Relaxed structures: Ag(111) on MgF2(101) (rutile structure)

The metal film is strained to fit the substrate, and the learned potential PET-MAD placed it. DFT then relaxed the substrate's upper half and the film's two nearest planes, with the rest of the film rigid.

The substrate's slab alone (64 F and 32 Mg atoms), relaxed in r2SCAN+rVV10:
96
Lattice="-5.5163 9.2085 0 -5.5163 -9.2085 0 0 0 29.5388" pbc="T T F"
F -4.519 -5.987 5.502
F -7.276 -5.523 5.5
F -10.035 -1.383 5.502
F -4.519 -1.383 5.502
F -7.276 -0.919 5.5
F -1.76 -0.919 5.5
F -4.519 3.222 5.502
F -7.276 3.686 5.5
Mg -6.055 -6.774 6.284
Mg -3.295 -4.739 6.286
Mg -6.055 -2.17 6.284
Mg -8.812 -0.135 6.286
Mg -3.295 -0.135 6.286
Mg -6.055 2.434 6.284
Mg -3.295 4.47 6.286
Mg -6.055 7.039 6.284
F -4.936 -3.704 6.948
F -7.694 -3.202 6.948
F -2.177 -3.202 6.948
F -10.453 0.9 6.948
F -4.936 0.9 6.948
F -7.694 1.402 6.948
F -2.177 1.402 6.948
F -4.936 5.505 6.948
F -6.182 -6 8.078
F -3.423 -5.511 8.079
F -6.182 -1.396 8.078
F -8.939 -0.907 8.079
F -3.423 -0.907 8.079
F -6.182 3.208 8.078
F -3.423 3.697 8.079
F -6.182 7.813 8.078
Mg -5.024 -4.577 8.784
Mg -7.782 -2.331 8.786
Mg -2.265 -2.331 8.786
Mg -10.54 0.027 8.784
Mg -5.024 0.027 8.784
Mg -7.782 2.274 8.786
Mg -2.265 2.274 8.786
Mg -5.024 4.632 8.784
F -6.615 -3.696 9.56
F -3.857 -3.21 9.56
F -6.615 0.908 9.56
F -1.098 0.908 9.56
F -9.373 1.394 9.56
F -3.857 1.394 9.56
F -6.615 5.513 9.56
F -3.857 5.998 9.56
F -5.098 -5.512 10.561
F -7.857 -1.394 10.561
F -2.34 -1.394 10.561
F -5.098 -0.908 10.561
F -7.857 3.21 10.561
F -2.34 3.21 10.561
F -5.098 3.696 10.561
F -5.098 8.3 10.561
Mg -6.69 -4.632 11.334
Mg -9.449 -2.274 11.335
Mg -3.933 -2.274 11.335
Mg -6.69 -0.027 11.334
Mg -1.173 -0.027 11.334
Mg -9.449 2.33 11.335
Mg -3.933 2.33 11.335
Mg -6.69 4.577 11.334
F -5.534 -7.812 12.043
F -8.292 -3.698 12.041
F -2.776 -3.698 12.041
F -5.534 -3.207 12.043
F -8.292 0.906 12.041
F -2.776 0.906 12.041
F -5.534 1.397 12.043
F -5.534 6.001 12.043
F -4.018 -6.009 13.174
F -6.775 -5.498 13.174
F -9.534 -1.405 13.174
F -4.018 -1.405 13.174
F -6.775 -0.894 13.174
F -1.258 -0.894 13.174
F -4.018 3.2 13.174
F -6.775 3.71 13.174
Mg -5.658 -7.038 13.835
Mg -2.9 -4.47 13.835
Mg -5.658 -2.434 13.835
Mg -8.417 0.135 13.835
Mg -2.9 0.135 13.835
Mg -5.658 2.171 13.835
Mg -2.9 4.739 13.835
Mg -5.658 6.775 13.835
F -4.441 -3.69 14.618
F -7.2 -3.212 14.618
F -9.957 0.914 14.618
F -4.441 0.914 14.618
F -7.2 1.392 14.618
F -1.684 1.392 14.618
F -4.441 5.519 14.618
F -7.2 5.996 14.618

The strained film alone (52 Ag atoms), relaxed in r2SCAN+rVV10:
52
Lattice="-5.5163 9.2085 0 -5.5163 -9.2085 0 0 0 29.5388" pbc="T T F"
Ag -4.294 -6.269 16.992
Ag -6.416 -4.144 16.992
Ag -3.446 -3.436 16.992
Ag -8.538 -2.019 16.992
Ag -5.567 -1.31 16.992
Ag -2.597 -0.602 16.992
Ag -10.659 0.106 16.992
Ag -7.689 0.815 16.992
Ag -4.719 1.523 16.992
Ag -1.748 2.231 16.992
Ag -6.84 3.648 16.992
Ag -3.87 4.356 16.992
Ag -5.992 6.481 16.992
Ag -5.592 -7.416 19.247
Ag -7.713 -5.291 19.247
Ag -4.743 -4.583 19.247
Ag -6.865 -2.458 19.247
Ag -3.894 -1.749 19.247
Ag -0.924 -1.041 19.247
Ag -8.986 -0.333 19.247
Ag -6.016 0.376 19.247
Ag -3.046 1.084 19.247
Ag -8.138 2.501 19.247
Ag -5.167 3.209 19.247
Ag -7.289 5.334 19.247
Ag -4.319 6.042 19.247
Ag -6.035 -5.73 21.503
Ag -3.065 -5.021 21.503
Ag -8.157 -3.605 21.503
Ag -5.187 -2.896 21.503
Ag -2.216 -2.188 21.503
Ag -7.308 -0.771 21.503
Ag -4.338 -0.063 21.503
Ag -1.368 0.645 21.503
Ag -9.43 1.354 21.503
Ag -6.46 2.062 21.503
Ag -3.489 2.771 21.503
Ag -5.611 4.896 21.503
Ag -4.762 7.729 21.503
Ag -4.338 -6.202 23.856
Ag -6.46 -4.077 23.856
Ag -3.489 -3.368 23.856
Ag -8.581 -1.952 23.856
Ag -5.611 -1.243 23.856
Ag -2.641 -0.535 23.856
Ag -10.703 0.173 23.856
Ag -7.733 0.882 23.856
Ag -4.762 1.59 23.856
Ag -1.792 2.298 23.856
Ag -6.884 3.715 23.856
Ag -3.914 4.423 23.856
Ag -6.035 6.548 23.856
